Relaxed structures from a DFT study of Mo(CH3NCH2)(N(CH3)2)3 adsorbed on Mo/N-terminated β-Mo2N(001)

They can include metastable forms and reference structures, such as a clean host or a free molecule. Learned potentials proposed many of the starting structures, and made any amorphous part.

A slab (C8H23Mo109N58), relaxed in rev-vdW-DF2 with the first 108 atoms held:
198
Lattice="12.7318 0 0 0 12.7318 0 0 0 30" pbc="T T F"
Mo 2.132 0 6
Mo 6.376 0 6
Mo 10.62 0 6
Mo 2.132 4.244 6
Mo 6.376 4.244 6
Mo 10.62 4.244 6
Mo 2.132 8.488 6
Mo 6.376 8.488 6
Mo 10.62 8.488 6
N 0.01 0 6.094
N 4.254 0 6.094
N 8.498 0 6.094
N 0.01 4.244 6.094
N 4.254 4.244 6.094
N 8.498 4.244 6.094
N 0.01 8.488 6.094
N 4.254 8.488 6.094
N 8.498 8.488 6.094
Mo 0.01 2.122 6.189
Mo 4.254 2.122 6.189
Mo 8.498 2.122 6.189
Mo 0.01 6.366 6.189
Mo 4.254 6.366 6.189
Mo 8.498 6.366 6.189
Mo 0.01 10.61 6.189
Mo 4.254 10.61 6.189
Mo 8.498 10.61 6.189
Mo 2.132 2.122 7.997
Mo 6.376 2.122 7.997
Mo 10.62 2.122 7.997
Mo 2.132 6.366 7.997
Mo 6.376 6.366 7.997
Mo 10.62 6.366 7.997
Mo 2.132 10.61 7.997
Mo 6.376 10.61 7.997
Mo 10.62 10.61 7.997
N 2.132 0 8.091
N 6.376 0 8.091
N 10.62 0 8.091
N 2.132 4.244 8.091
N 6.376 4.244 8.091
N 10.62 4.244 8.091
N 2.132 8.488 8.091
N 6.376 8.488 8.091
N 10.62 8.488 8.091
Mo 0.01 0 8.185
Mo 4.254 0 8.185
Mo 8.498 0 8.185
Mo 0.01 4.244 8.185
Mo 4.254 4.244 8.185
Mo 8.498 4.244 8.185
Mo 0.01 8.488 8.185
Mo 4.254 8.488 8.185
Mo 8.498 8.488 8.185
Mo 0.01 2.122 9.993
Mo 4.254 2.122 9.993
Mo 8.498 2.122 9.993
Mo 0.01 6.366 9.993
Mo 4.254 6.366 9.993
Mo 8.498 6.366 9.993
Mo 0.01 10.61 9.993
Mo 4.254 10.61 9.993
Mo 8.498 10.61 9.993
N 2.132 2.122 10.088
N 6.376 2.122 10.088
N 10.62 2.122 10.088
N 2.132 6.366 10.088
N 6.376 6.366 10.088
N 10.62 6.366 10.088
N 2.132 10.61 10.088
N 6.376 10.61 10.088
N 10.62 10.61 10.088
Mo 2.132 0 10.182
Mo 6.376 0 10.182
Mo 10.62 0 10.182
Mo 2.132 4.244 10.182
Mo 6.376 4.244 10.182
Mo 10.62 4.244 10.182
Mo 2.132 8.488 10.182
Mo 6.376 8.488 10.182
Mo 10.62 8.488 10.182
Mo 0.01 0 11.99
Mo 4.254 0 11.99
Mo 8.498 0 11.99
Mo 0.01 4.244 11.99
Mo 4.254 4.244 11.99
Mo 8.498 4.244 11.99
Mo 0.01 8.488 11.99
Mo 4.254 8.488 11.99
Mo 8.498 8.488 11.99
N 0.01 2.122 12.084
N 4.254 2.122 12.084
N 8.498 2.122 12.084
N 0.01 6.366 12.084
N 4.254 6.366 12.084
N 8.498 6.366 12.084
N 0.01 10.61 12.084
N 4.254 10.61 12.084
N 8.498 10.61 12.084
Mo 2.132 2.122 12.178
Mo 6.376 2.122 12.178
Mo 10.62 2.122 12.178
Mo 2.132 6.366 12.178
Mo 6.376 6.366 12.178
Mo 10.62 6.366 12.178
Mo 2.132 10.61 12.178
Mo 6.376 10.61 12.178
Mo 10.62 10.61 12.178
Mo 6.356 4.269 13.932
N 4.255 0.009 14.043
N 8.497 0.001 14.037
Mo 2.123 4.248 14.032
N 12.72 4.247 14.05
N 0.01 0.002 14.068
N 4.257 4.244 14.075
N 8.475 4.226 14.068
N 0.014 8.491 14.063
N 4.257 8.484 14.051
Mo 6.378 8.509 14.141
N 8.5 8.483 14.055
Mo 6.375 12.711 14.078
Mo 2.141 0.012 14.161
Mo 10.605 0.011 14.159
Mo 10.59 4.24 14.178
Mo 2.135 8.475 14.161
Mo 10.622 8.481 14.15
Mo 4.232 2.149 14.276
Mo 8.549 2.131 14.269
Mo 12.722 2.119 14.255
Mo 4.238 6.345 14.27
Mo 0.022 6.375 14.253
Mo 8.507 6.362 14.255
Mo 0.014 10.613 14.253
Mo 4.278 10.611 14.258
Mo 8.486 10.615 14.258
Mo 2.11 2.121 15.942
Mo 10.654 2.109 15.974
N 6.438 4.23 15.996
Mo 12.719 4.253 16.04
Mo 2.131 6.359 15.952
Mo 6.416 6.37 15.967
Mo 10.657 6.395 15.97
Mo 4.256 8.519 16.036
Mo 8.505 8.526 16.043
Mo 2.133 10.604 15.963
Mo 6.385 10.599 15.971
Mo 10.645 10.603 15.97
Mo 4.221 12.729 16.037
Mo 6.389 2.072 16.103
N 2.115 4.235 16.143
Mo 8.599 4.291 16.118
Mo 0.017 8.516 16.059
Mo 0.013 12.715 16.064
Mo 8.523 12.725 16.051
Mo 4.25 4.184 16.237
N 6.37 12.666 16.191
N 2.142 8.488 16.324
N 6.382 8.504 16.3
N 10.625 8.494 16.32
N 2.122 12.728 16.333
N 10.629 12.723 16.326
N 10.691 4.236 16.366
H 8.828 5.691 17.576
Mo 6.098 3.99 18.103
N 6.788 6.036 18.074
H 7.993 0.247 18.215
N 6.519 1.801 18.245
C 7.97 5.222 18.206
H 2.378 5.819 18.212
H 8.637 1.956 18.347
N 3.909 4.334 18.347
H 4.077 6.45 18.302
H 4.531 1.085 18.41
H 3.159 2.358 18.539
C 7.824 1.286 18.65
H 1.939 3.641 18.739
C 3.402 5.671 18.67
C 5.51 0.961 18.905
H 5.788 12.624 18.859
C 2.987 3.359 18.956
H 5.646 7.552 19.02
H 7.401 7.837 18.992
C 6.623 7.057 19.105
H 8.376 5.183 19.228
H 7.882 1.099 19.738
H 3.224 5.824 19.752
H 5.39 1.251 19.967
H 3.102 3.302 20.053
H 6.715 6.603 20.107
H 8.222 3.265 20.15
N 6.222 3.98 20.174
H 4.368 4.809 20.771
C 7.423 3.525 20.851
C 5.278 4.382 21.194
H 7.22 2.639 21.493
H 7.821 4.308 21.532
H 4.988 3.527 21.845
H 5.718 5.143 21.873

A slab (C8H23Mo109N58), relaxed in rev-vdW-DF2 with the first 108 atoms held:
198
Lattice="12.7318 0 0 0 12.7318 0 0 0 30" pbc="T T F"
Mo 2.132 0 6
Mo 6.376 0 6
Mo 10.62 0 6
Mo 2.132 4.244 6
Mo 6.376 4.244 6
Mo 10.62 4.244 6
Mo 2.132 8.488 6
Mo 6.376 8.488 6
Mo 10.62 8.488 6
N 0.01 0 6.094
N 4.254 0 6.094
N 8.498 0 6.094
N 0.01 4.244 6.094
N 4.254 4.244 6.094
N 8.498 4.244 6.094
N 0.01 8.488 6.094
N 4.254 8.488 6.094
N 8.498 8.488 6.094
Mo 0.01 2.122 6.189
Mo 4.254 2.122 6.189
Mo 8.498 2.122 6.189
Mo 0.01 6.366 6.189
Mo 4.254 6.366 6.189
Mo 8.498 6.366 6.189
Mo 0.01 10.61 6.189
Mo 4.254 10.61 6.189
Mo 8.498 10.61 6.189
Mo 2.132 2.122 7.997
Mo 6.376 2.122 7.997
Mo 10.62 2.122 7.997
Mo 2.132 6.366 7.997
Mo 6.376 6.366 7.997
Mo 10.62 6.366 7.997
Mo 2.132 10.61 7.997
Mo 6.376 10.61 7.997
Mo 10.62 10.61 7.997
N 2.132 0 8.091
N 6.376 0 8.091
N 10.62 0 8.091
N 2.132 4.244 8.091
N 6.376 4.244 8.091
N 10.62 4.244 8.091
N 2.132 8.488 8.091
N 6.376 8.488 8.091
N 10.62 8.488 8.091
Mo 0.01 0 8.185
Mo 4.254 0 8.185
Mo 8.498 0 8.185
Mo 0.01 4.244 8.185
Mo 4.254 4.244 8.185
Mo 8.498 4.244 8.185
Mo 0.01 8.488 8.185
Mo 4.254 8.488 8.185
Mo 8.498 8.488 8.185
Mo 0.01 2.122 9.993
Mo 4.254 2.122 9.993
Mo 8.498 2.122 9.993
Mo 0.01 6.366 9.993
Mo 4.254 6.366 9.993
Mo 8.498 6.366 9.993
Mo 0.01 10.61 9.993
Mo 4.254 10.61 9.993
Mo 8.498 10.61 9.993
N 2.132 2.122 10.088
N 6.376 2.122 10.088
N 10.62 2.122 10.088
N 2.132 6.366 10.088
N 6.376 6.366 10.088
N 10.62 6.366 10.088
N 2.132 10.61 10.088
N 6.376 10.61 10.088
N 10.62 10.61 10.088
Mo 2.132 0 10.182
Mo 6.376 0 10.182
Mo 10.62 0 10.182
Mo 2.132 4.244 10.182
Mo 6.376 4.244 10.182
Mo 10.62 4.244 10.182
Mo 2.132 8.488 10.182
Mo 6.376 8.488 10.182
Mo 10.62 8.488 10.182
Mo 0.01 0 11.99
Mo 4.254 0 11.99
Mo 8.498 0 11.99
Mo 0.01 4.244 11.99
Mo 4.254 4.244 11.99
Mo 8.498 4.244 11.99
Mo 0.01 8.488 11.99
Mo 4.254 8.488 11.99
Mo 8.498 8.488 11.99
N 0.01 2.122 12.084
N 4.254 2.122 12.084
N 8.498 2.122 12.084
N 0.01 6.366 12.084
N 4.254 6.366 12.084
N 8.498 6.366 12.084
N 0.01 10.61 12.084
N 4.254 10.61 12.084
N 8.498 10.61 12.084
Mo 2.132 2.122 12.178
Mo 6.376 2.122 12.178
Mo 10.62 2.122 12.178
Mo 2.132 6.366 12.178
Mo 6.376 6.366 12.178
Mo 10.62 6.366 12.178
Mo 2.132 10.61 12.178
Mo 6.376 10.61 12.178
Mo 10.62 10.61 12.178
Mo 6.396 8.513 13.932
N 4.255 4.245 14.037
N 8.497 4.253 14.043
N 0.032 8.491 14.05
Mo 10.629 8.492 14.032
N 0.006 0.003 14.063
Mo 6.373 0.021 14.141
N 0.01 4.245 14.068
Mo 6.377 4.223 14.079
N 4.277 8.47 14.068
N 8.495 8.488 14.075
N 4.252 12.727 14.055
N 8.495 12.728 14.051
Mo 2.146 4.255 14.158
Mo 10.61 4.256 14.161
Mo 2.162 8.484 14.178
Mo 2.13 12.724 14.15
Mo 10.617 12.719 14.161
Mo 0.005 2.125 14.253
Mo 4.266 2.127 14.258
Mo 8.473 2.123 14.258
Mo 0.029 6.363 14.255
Mo 4.203 6.375 14.27
Mo 8.52 6.393 14.276
Mo 4.245 10.606 14.255
Mo 8.513 10.589 14.27
Mo 12.73 10.619 14.253
Mo 10.642 6.365 15.942
Mo 4.247 0.038 16.043
Mo 8.496 0.031 16.036
Mo 2.107 2.115 15.97
Mo 6.367 2.111 15.971
Mo 10.619 2.116 15.963
Mo 8.53 4.241 16.037
Mo 2.097 6.354 15.974
Mo 0.033 8.498 16.04
N 6.313 8.474 15.995
Mo 2.095 10.639 15.97
Mo 6.337 10.613 15.966
Mo 10.62 10.603 15.952
Mo 0.003 0.028 16.06
Mo 0.006 4.228 16.064
Mo 4.228 4.237 16.051
Mo 6.362 6.316 16.104
Mo 4.153 8.537 16.118
N 10.637 8.479 16.144
N 6.381 4.178 16.191
Mo 8.502 8.427 16.237
N 2.127 0.007 16.32
N 6.37 0.016 16.299
N 10.61 0 16.325
N 2.122 4.235 16.325
N 10.63 4.24 16.333
N 2.061 8.481 16.365
H 3.925 9.938 17.575
Mo 6.654 8.234 18.103
N 5.966 10.28 18.074
H 4.752 4.495 18.215
N 6.228 6.047 18.247
C 4.783 9.468 18.206
H 10.378 10.056 18.213
H 4.109 6.205 18.34
N 8.844 8.575 18.348
H 8.681 10.692 18.302
H 8.212 5.322 18.413
H 9.581 6.596 18.547
C 4.921 5.534 18.648
H 10.811 7.872 18.73
C 9.354 9.911 18.67
H 6.952 4.136 18.865
C 7.234 5.204 18.91
C 9.762 7.599 18.955
H 7.112 11.794 19.018
H 5.358 12.083 18.991
C 6.133 11.301 19.104
H 4.377 9.431 19.228
H 4.859 5.35 19.736
H 9.532 10.064 19.752
H 7.354 5.496 19.97
H 9.655 7.55 20.053
H 6.04 10.848 20.106
H 4.527 7.516 20.152
N 6.53 8.225 20.175
H 8.384 9.053 20.772
C 5.329 7.771 20.853
C 7.477 8.621 21.194
H 5.53 6.882 21.491
H 4.935 8.553 21.537
H 7.771 7.763 21.838
H 7.036 9.376 21.88

A slab (C8H23Mo109N58), relaxed in rev-vdW-DF2 with the first 108 atoms held:
198
Lattice="12.7318 0 0 0 12.7318 0 0 0 30" pbc="T T F"
Mo 2.132 0 6
Mo 6.376 0 6
Mo 10.62 0 6
Mo 2.132 4.244 6
Mo 6.376 4.244 6
Mo 10.62 4.244 6
Mo 2.132 8.488 6
Mo 6.376 8.488 6
Mo 10.62 8.488 6
N 0.01 0 6.094
N 4.254 0 6.094
N 8.498 0 6.094
N 0.01 4.244 6.094
N 4.254 4.244 6.094
N 8.498 4.244 6.094
N 0.01 8.488 6.094
N 4.254 8.488 6.094
N 8.498 8.488 6.094
Mo 0.01 2.122 6.189
Mo 4.254 2.122 6.189
Mo 8.498 2.122 6.189
Mo 0.01 6.366 6.189
Mo 4.254 6.366 6.189
Mo 8.498 6.366 6.189
Mo 0.01 10.61 6.189
Mo 4.254 10.61 6.189
Mo 8.498 10.61 6.189
Mo 2.132 2.122 7.997
Mo 6.376 2.122 7.997
Mo 10.62 2.122 7.997
Mo 2.132 6.366 7.997
Mo 6.376 6.366 7.997
Mo 10.62 6.366 7.997
Mo 2.132 10.61 7.997
Mo 6.376 10.61 7.997
Mo 10.62 10.61 7.997
N 2.132 0 8.091
N 6.376 0 8.091
N 10.62 0 8.091
N 2.132 4.244 8.091
N 6.376 4.244 8.091
N 10.62 4.244 8.091
N 2.132 8.488 8.091
N 6.376 8.488 8.091
N 10.62 8.488 8.091
Mo 0.01 0 8.185
Mo 4.254 0 8.185
Mo 8.498 0 8.185
Mo 0.01 4.244 8.185
Mo 4.254 4.244 8.185
Mo 8.498 4.244 8.185
Mo 0.01 8.488 8.185
Mo 4.254 8.488 8.185
Mo 8.498 8.488 8.185
Mo 0.01 2.122 9.993
Mo 4.254 2.122 9.993
Mo 8.498 2.122 9.993
Mo 0.01 6.366 9.993
Mo 4.254 6.366 9.993
Mo 8.498 6.366 9.993
Mo 0.01 10.61 9.993
Mo 4.254 10.61 9.993
Mo 8.498 10.61 9.993
N 2.132 2.122 10.088
N 6.376 2.122 10.088
N 10.62 2.122 10.088
N 2.132 6.366 10.088
N 6.376 6.366 10.088
N 10.62 6.366 10.088
N 2.132 10.61 10.088
N 6.376 10.61 10.088
N 10.62 10.61 10.088
Mo 2.132 0 10.182
Mo 6.376 0 10.182
Mo 10.62 0 10.182
Mo 2.132 4.244 10.182
Mo 6.376 4.244 10.182
Mo 10.62 4.244 10.182
Mo 2.132 8.488 10.182
Mo 6.376 8.488 10.182
Mo 10.62 8.488 10.182
Mo 0.01 0 11.99
Mo 4.254 0 11.99
Mo 8.498 0 11.99
Mo 0.01 4.244 11.99
Mo 4.254 4.244 11.99
Mo 8.498 4.244 11.99
Mo 0.01 8.488 11.99
Mo 4.254 8.488 11.99
Mo 8.498 8.488 11.99
N 0.01 2.122 12.084
N 4.254 2.122 12.084
N 8.498 2.122 12.084
N 0.01 6.366 12.084
N 4.254 6.366 12.084
N 8.498 6.366 12.084
N 0.01 10.61 12.084
N 4.254 10.61 12.084
N 8.498 10.61 12.084
Mo 2.132 2.122 12.178
Mo 6.376 2.122 12.178
Mo 10.62 2.122 12.178
Mo 2.132 6.366 12.178
Mo 6.376 6.366 12.178
Mo 10.62 6.366 12.178
Mo 2.132 10.61 12.178
Mo 6.376 10.61 12.178
Mo 10.62 10.61 12.178
N 8.499 4.246 14.035
N 0.009 4.255 14.043
N 8.509 8.471 14.044
Mo 10.632 8.508 13.964
N 4.252 0.003 14.061
Mo 6.377 0.001 14.142
N 4.255 4.246 14.067
Mo 10.62 4.221 14.069
N 0.001 8.488 14.053
Mo 2.129 8.486 14.061
N 4.269 8.492 14.054
N 0.01 12.726 14.056
N 8.499 12.727 14.053
Mo 10.618 0.006 14.151
Mo 2.121 4.256 14.158
Mo 6.394 4.254 14.157
Mo 6.408 8.487 14.18
Mo 2.13 12.721 14.161
Mo 4.253 2.126 14.253
Mo 8.517 2.128 14.262
Mo 12.708 2.12 14.26
Mo 0.04 6.393 14.277
Mo 4.262 6.365 14.255
Mo 8.463 6.377 14.272
Mo 0.003 10.591 14.278
Mo 4.253 10.621 14.251
Mo 8.49 10.605 14.265
Mo 2.159 6.362 15.95
Mo 0 0.034 16.045
Mo 8.493 0.026 16.047
Mo 2.132 2.114 15.962
Mo 6.359 2.116 15.969
Mo 10.614 2.12 15.976
Mo 0.045 4.245 16.037
Mo 6.337 6.358 15.966
Mo 4.278 8.506 16.044
N 10.558 8.483 16.026
Mo 2.128 10.61 15.951
Mo 6.349 10.637 15.961
Mo 10.583 10.584 15.995
Mo 4.25 0.034 16.06
Mo 4.248 4.227 16.063
Mo 8.476 4.251 16.051
Mo 8.38 8.508 16.118
N 10.628 4.19 16.184
Mo 10.636 6.338 16.179
Mo 0.036 8.458 16.207
N 2.165 8.477 16.177
N 2.124 0.001 16.322
N 6.372 0.006 16.312
N 10.616 0.026 16.305
N 2.142 4.237 16.332
N 6.367 4.242 16.322
N 6.311 8.493 16.374
H 9.361 10.979 17.633
Mo 10.903 8.178 18.139
H 1.854 10.159 18.146
H 8.991 4.441 18.2
N 8.881 8.976 18.166
C 9.784 10.1 18.243
N 10.459 5.998 18.316
H 8.34 6.156 18.289
N 0.33 8.664 18.322
H 0.152 10.784 18.333
H 12.442 5.272 18.5
C 9.13 5.482 18.64
C 0.846 9.993 18.645
H 0.99 6.675 18.651
H 11.17 4.039 18.755
C 11.444 5.096 18.935
H 2.25 7.917 18.853
C 1.18 7.69 19.024
H 7.111 9.619 19.113
H 7.438 7.873 19.258
C 7.91 8.867 19.254
H 9.916 10.506 19.258
H 8.985 5.283 19.719
H 1.083 10.103 19.719
H 11.518 5.25 20.026
H 0.987 7.708 20.112
N 10.93 8.232 20.216
H 8.392 9.041 20.229
H 11.794 10.17 20.276
H 9.875 6.471 20.734
C 11.47 9.366 20.942
C 10.363 7.329 21.194
H 12.328 9.077 21.589
H 10.707 9.797 21.625
H 9.606 7.839 21.828
H 11.14 6.951 21.894

A slab (C8H23Mo109N58), relaxed in rev-vdW-DF2 with the first 108 atoms held:
198
Lattice="12.7318 0 0 0 12.7318 0 0 0 30" pbc="T T F"
Mo 2.132 0 6
Mo 6.376 0 6
Mo 10.62 0 6
Mo 2.132 4.244 6
Mo 6.376 4.244 6
Mo 10.62 4.244 6
Mo 2.132 8.488 6
Mo 6.376 8.488 6
Mo 10.62 8.488 6
N 0.01 0 6.094
N 4.254 0 6.094
N 8.498 0 6.094
N 0.01 4.244 6.094
N 4.254 4.244 6.094
N 8.498 4.244 6.094
N 0.01 8.488 6.094
N 4.254 8.488 6.094
N 8.498 8.488 6.094
Mo 0.01 2.122 6.189
Mo 4.254 2.122 6.189
Mo 8.498 2.122 6.189
Mo 0.01 6.366 6.189
Mo 4.254 6.366 6.189
Mo 8.498 6.366 6.189
Mo 0.01 10.61 6.189
Mo 4.254 10.61 6.189
Mo 8.498 10.61 6.189
Mo 2.132 2.122 7.997
Mo 6.376 2.122 7.997
Mo 10.62 2.122 7.997
Mo 2.132 6.366 7.997
Mo 6.376 6.366 7.997
Mo 10.62 6.366 7.997
Mo 2.132 10.61 7.997
Mo 6.376 10.61 7.997
Mo 10.62 10.61 7.997
N 2.132 0 8.091
N 6.376 0 8.091
N 10.62 0 8.091
N 2.132 4.244 8.091
N 6.376 4.244 8.091
N 10.62 4.244 8.091
N 2.132 8.488 8.091
N 6.376 8.488 8.091
N 10.62 8.488 8.091
Mo 0.01 0 8.185
Mo 4.254 0 8.185
Mo 8.498 0 8.185
Mo 0.01 4.244 8.185
Mo 4.254 4.244 8.185
Mo 8.498 4.244 8.185
Mo 0.01 8.488 8.185
Mo 4.254 8.488 8.185
Mo 8.498 8.488 8.185
Mo 0.01 2.122 9.993
Mo 4.254 2.122 9.993
Mo 8.498 2.122 9.993
Mo 0.01 6.366 9.993
Mo 4.254 6.366 9.993
Mo 8.498 6.366 9.993
Mo 0.01 10.61 9.993
Mo 4.254 10.61 9.993
Mo 8.498 10.61 9.993
N 2.132 2.122 10.088
N 6.376 2.122 10.088
N 10.62 2.122 10.088
N 2.132 6.366 10.088
N 6.376 6.366 10.088
N 10.62 6.366 10.088
N 2.132 10.61 10.088
N 6.376 10.61 10.088
N 10.62 10.61 10.088
Mo 2.132 0 10.182
Mo 6.376 0 10.182
Mo 10.62 0 10.182
Mo 2.132 4.244 10.182
Mo 6.376 4.244 10.182
Mo 10.62 4.244 10.182
Mo 2.132 8.488 10.182
Mo 6.376 8.488 10.182
Mo 10.62 8.488 10.182
Mo 0.01 0 11.99
Mo 4.254 0 11.99
Mo 8.498 0 11.99
Mo 0.01 4.244 11.99
Mo 4.254 4.244 11.99
Mo 8.498 4.244 11.99
Mo 0.01 8.488 11.99
Mo 4.254 8.488 11.99
Mo 8.498 8.488 11.99
N 0.01 2.122 12.084
N 4.254 2.122 12.084
N 8.498 2.122 12.084
N 0.01 6.366 12.084
N 4.254 6.366 12.084
N 8.498 6.366 12.084
N 0.01 10.61 12.084
N 4.254 10.61 12.084
N 8.498 10.61 12.084
Mo 2.132 2.122 12.178
Mo 6.376 2.122 12.178
Mo 10.62 2.122 12.178
Mo 2.132 6.366 12.178
Mo 6.376 6.366 12.178
Mo 10.62 6.366 12.178
Mo 2.132 10.61 12.178
Mo 6.376 10.61 12.178
Mo 10.62 10.61 12.178
N 4.257 4.238 14.046
N 8.498 4.254 14.032
N 0.029 8.487 14.044
Mo 6.392 8.513 14.02
N 4.256 12.726 14.049
N 0.009 0.007 14.06
Mo 2.128 0.011 14.141
N 0.007 4.249 14.069
Mo 6.381 4.205 14.074
N 4.267 8.463 14.055
N 8.482 8.491 14.062
Mo 10.627 8.489 14.052
N 8.495 12.725 14.059
Mo 4.276 2.113 14.249
Mo 2.136 4.264 14.16
Mo 10.605 4.257 14.165
Mo 2.164 8.471 14.165
Mo 4.227 10.616 14.206
Mo 12.729 10.624 14.249
Mo 6.381 12.726 14.154
Mo 10.617 12.725 14.153
Mo 0.008 2.127 14.254
Mo 8.472 2.119 14.262
Mo 0.037 6.364 14.254
Mo 4.196 6.354 14.259
Mo 8.511 6.393 14.289
Mo 8.521 10.583 14.278
Mo 10.653 6.355 15.945
Mo 2.093 10.645 15.934
Mo 10.646 10.631 15.944
Mo 4.253 0.019 16.038
Mo 8.503 0.008 16.049
Mo 2.126 2.116 15.969
Mo 6.366 2.097 15.979
Mo 10.624 2.121 15.964
Mo 4.222 4.219 16.038
Mo 8.498 4.232 16.038
Mo 2.144 6.362 15.982
Mo 0.042 8.513 16.035
Mo 12.721 0.039 16.06
Mo 0.036 4.211 16.063
N 6.31 8.436 16.131
Mo 4.133 8.61 16.087
Mo 6.273 10.607 16.052
N 6.359 4.154 16.193
Mo 6.41 6.302 16.173
Mo 8.614 8.437 16.222
N 10.688 8.506 16.163
N 2.122 0.01 16.301
N 6.38 0.014 16.313
N 10.609 0.007 16.33
N 2.134 4.245 16.34
N 10.632 4.236 16.318
N 2.063 8.501 16.356
C 4.701 10.066 17.738
H 8.534 5.044 18.139
H 9.8 6.358 18.125
Mo 6.847 8.118 18.09
H 4.304 9.011 18.076
N 6.069 10.228 18.127
H 4.019 10.815 18.184
N 6.626 5.977 18.302
N 8.967 8.302 18.355
H 10.972 7.655 18.559
H 7.184 3.953 18.657
H 4.985 4.674 18.683
C 7.598 4.974 18.739
C 9.947 7.277 18.728
H 10.413 9.808 18.74
H 8.717 10.368 18.744
H 4.598 6.42 18.783
H 7.299 11.758 18.909
C 5.369 5.671 19.006
C 9.372 9.543 19.033
C 6.343 11.261 19.128
H 5.559 12.039 19.103
H 7.912 5.126 19.788
H 9.889 6.972 19.789
H 5.526 5.628 20.099
H 4.647 9.143 20.072
H 9.347 9.431 20.133
H 6.397 10.822 20.136
N 6.564 8.224 20.163
H 8.341 7.262 20.776
C 5.308 8.616 20.771
C 7.378 7.594 21.176
H 4.741 7.737 21.155
H 6.881 6.706 21.63
H 5.466 9.283 21.646
H 7.584 8.287 22.021
